Relaxed structures from a DFT study of W on Ru's site at the prismatic ⟨a⟩ edge dislocation in Ru (P63/mmc)

They can include metastable forms and reference structures, such as a clean host or a free molecule. Learned potentials proposed many of the starting structures, and made any amorphous part.

The defect in the dipole's cell (Ru647W), relaxed in PBEsol with the first 424 atoms held:
648
Lattice="36.5623 0 0 1.2785 27.9945 0 0 0 8.4954" pbc="T T T"
Ru 16.396 1.511 0.001
Ru 13.59 1.647 0.001
Ru 35.95 1.571 0.001
Ru 2.203 1.706 0.001
Ru 5.069 1.844 0.001
Ru 10.767 1.772 0.001
Ru 7.897 1.909 0.001
Ru 17.89 3.741 0.001
Ru 34.426 3.784 0.001
Ru 0.657 3.914 0.001
Ru 15.121 3.865 0.001
Ru 12.313 3.998 0.001
Ru 3.474 4.056 0.001
Ru 9.509 4.143 0.001
Ru 6.395 4.243 0.001
Ru 22.066 5.915 0.001
Ru 30.207 5.932 0.001
Ru 19.352 6 0.001
Ru 32.933 6.026 0.001
Ru 16.627 6.112 0.001
Ru 35.669 6.143 0.001
Ru 13.882 6.231 0.001
Ru 1.887 6.271 0.001
Ru 4.671 6.44 0
Ru 8.126 6.424 0.002
Ru 11.076 6.373 0.001
Ru 23.445 8.224 0.001
Ru 26.122 8.202 0.002
Ru 28.802 8.229 0.001
Ru 20.774 8.295 0.001
Ru 31.477 8.304 0.001
Ru 18.115 8.397 0.001
Ru 34.137 8.417 0.001
Ru 15.479 8.521 0.001
Ru 36.764 8.554 0.001
Ru 2.775 8.739 0.001
Ru 12.884 8.674 0.001
Ru 5.314 8.927 0
Ru 10.343 8.872 0.001
Ru 7.816 8.973 0
Ru 24.787 10.545 0.002
Ru 27.44 10.544 0.001
Ru 22.142 10.601 0.001
Ru 30.089 10.6 0.002
Ru 19.509 10.702 0.001
Ru 32.725 10.705 0.001
Ru 16.89 10.828 0.001
Ru 35.343 10.842 0.001
Ru 1.378 11.002 0.001
Ru 14.286 10.968 0.001
Ru 11.699 11.111 0
Ru 3.963 11.15 0
Ru 9.12 11.232 0
Ru 6.54 11.268 0
Ru 23.478 12.915 0.002
Ru 26.106 12.871 0.002
Ru 28.738 12.902 0.002
Ru 20.863 13.015 0.002
Ru 31.356 13.002 0.001
Ru 18.256 13.143 0.001
Ru 33.964 13.14 0.001
Ru 15.657 13.281 0.001
Ru 36.562 13.297 0.001
Ru 2.6 13.446 0.001
Ru 13.059 13.422 0.001
Ru 10.453 13.534 0
Ru 5.211 13.555 0
Ru 7.834 13.588 0
Ru 19.609 15.453 0.001
Ru 17.01 15.596 0.001
Ru 35.2 15.591 0.001
Ru 1.245 15.732 0.001
Ru 14.404 15.726 0.001
Ru 3.868 15.844 0.001
Ru 11.784 15.834 0.001
Ru 6.508 15.903 0
Ru 9.151 15.898 0
Ru 18.384 17.911 0.001
Ru 15.769 18.034 0.001
Ru 2.503 18.141 0.001
Ru 13.133 18.141 0.001
Ru 5.159 18.216 0.001
Ru 7.822 18.243 0
Ru 10.483 18.217 0.001
Ru 17.189 20.329 0.001
Ru 1.092 20.422 0.001
Ru 14.523 20.439 0.001
Ru 3.776 20.514 0.001
Ru 11.845 20.524 0.001
Ru 6.469 20.566 0.001
Ru 9.158 20.57 0.001
Ru 15.982 22.708 0.001
Ru 2.343 22.786 0.001
Ru 13.249 22.813 0.001
Ru 5.077 22.868 0.001
Ru 7.804 22.904 0.001
Ru 10.526 22.884 0.001
Ru 3.651 25.136 0.001
Ru 14.694 25.067 0.001
Ru 6.417 25.216 0.001
Ru 9.171 25.229 0.001
Ru 11.925 25.176 0.001
Ru 16.175 27.292 0.001
Ru 2.173 27.36 0.001
Ru 13.38 27.418 0.001
Ru 4.981 27.483 0.001
Ru 10.567 27.534 0.001
Ru 7.786 27.562 0.001
Ru 14.957 0.839 2.125
Ru 0.827 0.902 2.125
Ru 3.659 1.037 2.125
Ru 12.157 0.965 2.125
Ru 6.496 1.134 2.125
Ru 9.307 1.102 2.125
Ru 16.472 3.05 2.125
Ru 35.86 3.106 2.125
Ru 2.108 3.243 2.125
Ru 13.678 3.187 2.125
Ru 10.872 3.315 2.124
Ru 4.968 3.399 2.125
Ru 7.934 3.515 2.124
Ru 20.689 5.183 2.125
Ru 31.595 5.213 2.125
Ru 17.957 5.288 2.125
Ru 34.339 5.323 2.125
Ru 0.541 5.446 2.125
Ru 15.217 5.404 2.125
Ru 12.43 5.527 2.125
Ru 3.346 5.568 2.125
Ru 6.318 5.638 2.125
Ru 9.603 5.611 2.124
Ru 24.779 7.427 2.125
Ru 27.469 7.432 2.125
Ru 22.092 7.472 2.125
Ru 30.161 7.484 2.125
Ru 19.414 7.556 2.125
Ru 32.845 7.577 2.125
Ru 16.748 7.666 2.125
Ru 35.508 7.695 2.125
Ru 1.57 7.84 2.125
Ru 14.112 7.795 2.125
Ru 4.108 8.04 2.125
Ru 6.596 8.019 2.122
Ru 11.534 7.96 2.124
Ru 9.025 8.075 2.125
Ru 23.453 9.779 2.125
Ru 26.115 9.755 2.125
Ru 28.778 9.782 2.125
Ru 20.803 9.855 2.125
Ru 31.433 9.858 2.125
Ru 18.169 9.961 2.125
Ru 34.069 9.974 2.125
Ru 15.552 10.085 2.125
Ru 36.681 10.11 2.125
Ru 12.957 10.219 2.124
Ru 2.706 10.267 2.124
Ru 5.28 10.43 2.124
Ru 10.38 10.374 2.124
Ru 7.823 10.495 2.124
Ru 24.786 12.099 2.125
Ru 27.429 12.095 2.126
Ru 22.152 12.162 2.125
Ru 30.068 12.155 2.125
Ru 19.533 12.269 2.125
Ru 32.691 12.267 2.125
Ru 16.926 12.399 2.125
Ru 35.298 12.409 2.125
Ru 14.328 12.541 2.125
Ru 1.331 12.571 2.125
Ru 3.927 12.704 2.124
Ru 11.735 12.678 2.124
Ru 6.529 12.803 2.124
Ru 9.135 12.777 2.124
Ru 20.877 14.573 2.125
Ru 18.28 14.714 2.125
Ru 33.936 14.703 2.125
Ru 15.679 14.852 2.125
Ru 36.534 14.86 2.125
Ru 2.579 14.997 2.124
Ru 13.073 14.981 2.124
Ru 5.198 15.096 2.124
Ru 7.83 15.126 2.124
Ru 10.457 15.081 2.124
Ru 17.046 17.167 2.125
Ru 1.212 17.295 2.125
Ru 14.427 17.294 2.125
Ru 3.847 17.399 2.124
Ru 11.796 17.395 2.124
Ru 6.497 17.454 2.124
Ru 9.149 17.451 2.124
Ru 15.822 19.598 2.125
Ru 2.46 19.695 2.125
Ru 13.163 19.7 2.124
Ru 5.136 19.769 2.124
Ru 7.815 19.795 2.124
Ru 10.493 19.772 2.124
Ru 14.585 21.995 2.125
Ru 3.73 22.066 2.125
Ru 6.45 22.121 2.124
Ru 9.16 22.127 2.124
Ru 11.872 22.081 2.124
Ru 2.289 24.333 2.125
Ru 16.049 24.255 2.125
Ru 5.052 24.422 2.124
Ru 10.537 24.442 2.125
Ru 13.284 24.367 2.125
Ru 7.796 24.463 2.124
Ru 14.748 26.611 2.125
Ru 3.606 26.682 2.125
Ru 11.949 26.733 2.125
Ru 6.4 26.777 2.125
Ru 9.174 26.795 2.124
Ru 16.396 1.511 4.249
Ru 13.59 1.647 4.249
Ru 35.95 1.571 4.249
Ru 2.203 1.706 4.249
Ru 5.069 1.844 4.248
Ru 10.767 1.772 4.249
Ru 7.897 1.909 4.248
Ru 17.89 3.741 4.249
Ru 34.426 3.784 4.249
Ru 0.657 3.914 4.249
Ru 15.121 3.864 4.249
Ru 12.313 3.998 4.249
Ru 3.474 4.056 4.248
Ru 9.509 4.143 4.249
Ru 6.395 4.243 4.249
Ru 22.066 5.915 4.249
Ru 30.207 5.932 4.249
Ru 19.352 6 4.249
Ru 32.933 6.026 4.249
Ru 16.627 6.112 4.249
Ru 35.669 6.143 4.249
Ru 13.882 6.231 4.248
Ru 1.887 6.271 4.248
Ru 4.671 6.439 4.248
Ru 8.126 6.424 4.25
Ru 11.076 6.373 4.249
Ru 23.445 8.224 4.249
Ru 26.122 8.202 4.249
Ru 28.802 8.229 4.249
Ru 20.774 8.295 4.249
Ru 31.477 8.304 4.249
Ru 18.115 8.397 4.249
Ru 34.137 8.417 4.249
Ru 15.479 8.521 4.249
Ru 36.764 8.554 4.249
Ru 2.775 8.739 4.248
Ru 12.884 8.674 4.248
Ru 5.314 8.927 4.248
Ru 10.343 8.872 4.249
Ru 7.816 8.973 4.247
Ru 24.787 10.545 4.249
Ru 27.44 10.544 4.249
Ru 22.142 10.601 4.249
Ru 30.089 10.6 4.249
Ru 19.509 10.702 4.249
Ru 32.725 10.705 4.249
Ru 16.89 10.828 4.249
Ru 35.343 10.842 4.249
Ru 1.378 11.002 4.248
Ru 14.286 10.968 4.249
Ru 11.699 11.111 4.248
Ru 3.963 11.15 4.248
Ru 9.12 11.232 4.248
Ru 6.54 11.268 4.248
Ru 23.478 12.915 4.249
Ru 26.106 12.871 4.249
Ru 28.738 12.902 4.249
Ru 20.863 13.015 4.249
Ru 31.356 13.002 4.249
Ru 18.256 13.143 4.249
Ru 33.964 13.14 4.249
Ru 15.657 13.281 4.249
Ru 36.562 13.297 4.249
Ru 2.6 13.446 4.248
Ru 13.059 13.422 4.248
Ru 10.453 13.534 4.248
Ru 5.211 13.555 4.248
Ru 7.834 13.588 4.248
Ru 19.609 15.453 4.249
Ru 17.01 15.596 4.249
Ru 35.2 15.591 4.249
Ru 1.245 15.732 4.248
Ru 14.404 15.726 4.248
Ru 3.868 15.844 4.248
Ru 11.784 15.834 4.248
Ru 6.508 15.903 4.248
Ru 9.151 15.898 4.248
Ru 18.384 17.911 4.249
Ru 15.769 18.034 4.249
Ru 2.503 18.141 4.248
Ru 13.133 18.141 4.248
Ru 5.159 18.216 4.248
Ru 7.822 18.243 4.248
Ru 10.483 18.217 4.248
Ru 17.189 20.329 4.249
Ru 1.092 20.422 4.249
Ru 14.523 20.439 4.248
Ru 3.776 20.514 4.248
Ru 11.845 20.524 4.248
Ru 6.469 20.566 4.248
Ru 9.158 20.57 4.248
Ru 15.982 22.708 4.249
Ru 2.343 22.786 4.249
Ru 13.249 22.813 4.248
Ru 5.077 22.868 4.248
Ru 7.804 22.904 4.248
Ru 10.526 22.884 4.248
Ru 3.651 25.136 4.249
Ru 14.694 25.067 4.249
Ru 6.417 25.216 4.248
Ru 9.171 25.229 4.248
Ru 11.925 25.176 4.248
Ru 16.175 27.292 4.249
Ru 2.173 27.36 4.249
Ru 13.38 27.418 4.249
Ru 4.981 27.483 4.249
Ru 10.567 27.534 4.248
Ru 7.786 27.562 4.248
Ru 14.957 0.839 6.372
Ru 0.827 0.902 6.372
Ru 3.659 1.037 6.372
Ru 12.157 0.965 6.373
Ru 6.496 1.134 6.372
Ru 9.307 1.102 6.372
Ru 16.472 3.05 6.373
Ru 35.86 3.106 6.372
Ru 2.108 3.243 6.372
Ru 13.678 3.187 6.373
Ru 10.872 3.315 6.372
Ru 4.968 3.399 6.372
Ru 7.934 3.515 6.372
Ru 20.689 5.183 6.373
Ru 31.595 5.213 6.373
Ru 17.957 5.288 6.373
Ru 34.339 5.323 6.372
Ru 0.541 5.446 6.372
Ru 15.217 5.404 6.373
Ru 12.43 5.527 6.373
Ru 3.346 5.568 6.373
Ru 6.318 5.638 6.373
Ru 9.602 5.611 6.372
Ru 24.779 7.427 6.373
Ru 27.469 7.432 6.373
Ru 22.092 7.472 6.373
Ru 30.161 7.484 6.373
Ru 19.414 7.556 6.373
Ru 32.845 7.577 6.372
Ru 16.748 7.666 6.373
Ru 35.508 7.695 6.373
Ru 1.57 7.84 6.373
Ru 14.112 7.795 6.372
Ru 4.108 8.04 6.372
Ru 6.596 8.019 6.37
Ru 11.534 7.96 6.372
Ru 9.025 8.075 6.372
Ru 23.453 9.779 6.373
Ru 26.115 9.755 6.373
Ru 28.778 9.782 6.373
Ru 20.803 9.855 6.373
Ru 31.433 9.858 6.373
Ru 18.169 9.961 6.373
Ru 34.069 9.974 6.373
Ru 15.552 10.085 6.372
Ru 36.681 10.11 6.372
Ru 12.957 10.219 6.372
Ru 2.706 10.267 6.372
Ru 5.28 10.43 6.371
Ru 10.38 10.374 6.372
Ru 7.823 10.495 6.371
Ru 24.786 12.099 6.373
Ru 27.429 12.095 6.373
Ru 22.152 12.162 6.373
Ru 30.068 12.155 6.373
Ru 19.533 12.269 6.373
Ru 32.691 12.267 6.373
Ru 16.926 12.399 6.372
Ru 35.298 12.409 6.372
Ru 14.328 12.541 6.372
Ru 1.331 12.571 6.372
Ru 3.927 12.704 6.372
Ru 11.735 12.678 6.372
Ru 6.529 12.803 6.371
Ru 9.135 12.777 6.371
Ru 20.877 14.573 6.373
Ru 18.28 14.714 6.372
Ru 33.936 14.703 6.373
Ru 15.679 14.852 6.372
Ru 36.534 14.86 6.372
Ru 2.579 14.997 6.372
Ru 13.073 14.981 6.372
Ru 5.198 15.096 6.371
Ru 7.83 15.126 6.372
Ru 10.457 15.081 6.371
Ru 17.046 17.167 6.372
Ru 1.212 17.295 6.372
Ru 14.427 17.294 6.372
Ru 3.847 17.399 6.372
Ru 11.796 17.395 6.372
Ru 6.497 17.454 6.372
Ru 9.149 17.451 6.372
Ru 15.822 19.598 6.372
Ru 2.46 19.695 6.372
Ru 13.163 19.7 6.372
Ru 5.136 19.769 6.372
Ru 7.815 19.795 6.372
Ru 10.493 19.772 6.372
Ru 14.585 21.995 6.372
Ru 3.73 22.066 6.372
Ru 6.45 22.121 6.372
Ru 9.16 22.127 6.372
Ru 11.872 22.081 6.372
Ru 2.289 24.333 6.372
Ru 16.049 24.255 6.372
Ru 5.052 24.422 6.372
Ru 10.537 24.442 6.372
Ru 13.284 24.367 6.372
Ru 7.796 24.463 6.372
Ru 14.748 26.611 6.372
Ru 3.606 26.682 6.372
Ru 11.949 26.733 6.372
Ru 6.4 26.777 6.372
Ru 9.174 26.795 6.372
Ru 24.765 1.199 0.002
Ru 27.539 1.218 0.002
Ru 21.989 1.26 0
Ru 30.337 1.319 0.001
Ru 19.19 1.385 0.001
Ru 33.142 1.442 0.001
Ru 26.142 3.533 0.001
Ru 20.656 3.627 0.002
Ru 23.402 3.552 0.001
Ru 28.888 3.575 0.001
Ru 31.65 3.667 0.002
Ru 24.777 5.869 0.001
Ru 27.488 5.876 0.001
Ru 24.8 15.217 0.001
Ru 27.408 15.194 0.002
Ru 22.2 15.317 0.001
Ru 30.01 15.297 0.001
Ru 32.604 15.43 0.001
Ru 26.109 17.491 0.001
Ru 23.554 17.62 0.002
Ru 28.654 17.574 0.001
Ru 31.229 17.734 0.001
Ru 20.978 17.774 0.001
Ru 33.817 17.889 0.001
Ru 36.43 18.024 0.001
Ru 22.398 20.036 0.003
Ru 27.324 19.959 0.03
Ru 29.823 19.966 0
Ru 19.822 20.2 0.001
Ru 32.367 20.162 0.002
Ru 34.993 20.304 0.001
Ru 24.309 22.375 0.001
Ru 30.617 22.434 0.002
Ru 21.499 22.469 0.003
Ru 18.716 22.591 0.001
Ru 33.411 22.555 0.003
Ru 36.167 22.677 0.001
Ru 23.059 24.682 0.005
Ru 20.255 24.81 0
Ru 31.844 24.761 0.001
Ru 17.466 24.946 0.001
Ru 34.65 24.897 0.001
Ru 37.433 25.022 0.001
Ru 24.639 26.884 0.001
Ru 27.445 26.856 0.004
Ru 21.781 27.03 0.002
Ru 30.287 26.964 0.001
Ru 33.117 27.1 0.002
Ru 18.98 27.158 0.001
Ru 35.927 27.231 0.001
Ru 26.151 0.43 2.125
Ru 23.37 0.46 2.125
Ru 28.963 0.517 2.125
Ru 20.559 0.577 2.125
Ru 31.77 0.643 2.125
Ru 17.763 0.704 2.125
Ru 34.581 0.773 2.125
Ru 22.018 2.815 2.125
Ru 24.768 2.767 2.125
Ru 27.523 2.782 2.125
Ru 19.246 2.928 2.125
Ru 30.286 2.861 2.125
Ru 33.071 2.979 2.125
Ru 23.413 5.111 2.125
Ru 26.134 5.092 2.125
Ru 28.861 5.13 2.125
Ru 26.102 14.409 2.126
Ru 28.726 14.443 2.126
Ru 23.482 14.459 2.125
Ru 31.336 14.554 2.125
Ru 27.395 16.728 2.126
Ru 24.812 16.758 2.125
Ru 22.235 16.883 2.125
Ru 29.971 16.851 2.126
Ru 19.648 17.026 2.125
Ru 32.558 16.998 2.125
Ru 35.155 17.157 2.125
Ru 26.109 19.007 2.126
Ru 23.589 19.123 2.125
Ru 28.621 19.071 2.126
Ru 21.049 19.32 2.125
Ru 31.16 19.263 2.125
Ru 33.737 19.444 2.125
Ru 18.456 19.473 2.125
Ru 36.363 19.581 2.125
Ru 22.844 21.621 2.125
Ru 25.787 21.556 2.125
Ru 29.33 21.553 2.126
Ru 32.069 21.733 2.125
Ru 20.049 21.764 2.125
Ru 17.308 21.882 2.125
Ru 34.843 21.854 2.125
Ru 1.008 21.972 2.125
W 27.534 23.713 2.124
Ru 24.427 23.844 2.124
Ru 30.486 23.942 2.125
Ru 21.616 24 2.124
Ru 18.816 24.131 2.125
Ru 33.298 24.09 2.125
Ru 36.077 24.216 2.125
Ru 26.053 26.071 2.125
Ru 23.175 26.221 2.125
Ru 28.871 26.158 2.125
Ru 20.345 26.349 2.125
Ru 31.74 26.296 2.125
Ru 34.56 26.432 2.125
Ru 17.543 26.485 2.125
Ru 37.364 26.56 2.125
Ru 24.765 1.199 4.248
Ru 27.54 1.218 4.248
Ru 21.99 1.26 4.25
Ru 30.337 1.319 4.249
Ru 19.19 1.385 4.249
Ru 33.142 1.442 4.249
Ru 26.142 3.533 4.249
Ru 20.656 3.627 4.249
Ru 23.402 3.552 4.25
Ru 28.887 3.576 4.25
Ru 31.65 3.667 4.249
Ru 24.777 5.869 4.249
Ru 27.488 5.876 4.249
Ru 24.8 15.217 4.25
Ru 27.408 15.194 4.25
Ru 22.2 15.316 4.249
Ru 30.01 15.296 4.25
Ru 32.604 15.43 4.249
Ru 23.554 17.62 4.249
Ru 20.978 17.774 4.249
Ru 33.817 17.889 4.249
Ru 36.43 18.024 4.249
Ru 22.398 20.036 4.248
Ru 27.323 19.958 4.225
Ru 19.822 20.2 4.249
Ru 32.367 20.162 4.247
Ru 34.993 20.304 4.249
Ru 24.308 22.375 4.249
Ru 30.617 22.434 4.247
Ru 21.499 22.469 4.246
Ru 18.716 22.591 4.249
Ru 33.411 22.554 4.247
Ru 36.167 22.677 4.25
Ru 23.059 24.682 4.246
Ru 20.255 24.81 4.249
Ru 31.844 24.761 4.249
Ru 17.466 24.946 4.248
Ru 34.65 24.897 4.249
Ru 37.433 25.022 4.249
Ru 24.639 26.884 4.249
Ru 27.445 26.855 4.246
Ru 21.781 27.03 4.248
Ru 30.287 26.964 4.249
Ru 33.117 27.1 4.248
Ru 18.98 27.158 4.249
Ru 35.927 27.231 4.249
Ru 26.109 17.491 4.251
Ru 28.654 17.574 4.251
Ru 31.229 17.734 4.25
Ru 24.906 19.917 4.256
Ru 29.823 19.966 4.25
Ru 27.692 22.311 4.27
Ru 26.004 24.456 4.271
Ru 28.991 24.606 4.254
Ru 26.151 0.43 6.373
Ru 23.373 0.457 6.373
Ru 28.961 0.517 6.373
Ru 20.559 0.577 6.373
Ru 31.768 0.641 6.373
Ru 17.763 0.704 6.372
Ru 34.581 0.773 6.373
Ru 22.016 2.817 6.373
Ru 24.769 2.766 6.373
Ru 27.522 2.781 6.373
Ru 19.246 2.929 6.373
Ru 30.288 2.863 6.373
Ru 33.071 2.979 6.373
Ru 23.413 5.112 6.373
Ru 26.134 5.092 6.373
Ru 28.861 5.13 6.373
Ru 26.103 14.409 6.373
Ru 28.726 14.444 6.373
Ru 23.482 14.46 6.373
Ru 31.336 14.555 6.373
Ru 27.395 16.729 6.373
Ru 24.813 16.763 6.373
Ru 22.236 16.883 6.373
Ru 29.971 16.855 6.373
Ru 19.649 17.026 6.373
Ru 32.558 16.998 6.373
Ru 35.156 17.157 6.373
Ru 26.122 19.023 6.374
Ru 23.589 19.123 6.373
Ru 28.615 19.087 6.373
Ru 21.051 19.322 6.373
Ru 31.158 19.268 6.373
Ru 33.734 19.447 6.373
Ru 18.456 19.473 6.373
Ru 36.362 19.581 6.373
Ru 22.841 21.619 6.372
Ru 25.773 21.573 6.369
Ru 29.347 21.554 6.373
Ru 32.071 21.734 6.373
Ru 20.049 21.765 6.373
Ru 17.308 21.882 6.373
Ru 34.842 21.855 6.373
Ru 1.009 21.972 6.373
Ru 27.574 23.742 6.372
Ru 24.397 23.844 6.372
Ru 30.486 23.946 6.373
Ru 21.621 23.999 6.372
Ru 18.813 24.131 6.372
Ru 33.295 24.088 6.373
Ru 36.079 24.216 6.373
Ru 26.058 26.082 6.373
Ru 23.17 26.221 6.372
Ru 28.867 26.162 6.373
Ru 20.348 26.349 6.372
Ru 31.745 26.296 6.373
Ru 34.556 26.432 6.373
Ru 17.542 26.485 6.372
Ru 37.365 26.559 6.373
Ru 24.906 19.918 8.49
Ru 27.691 22.31 8.474
Ru 26.004 24.456 8.476
Ru 28.991 24.606 8.491
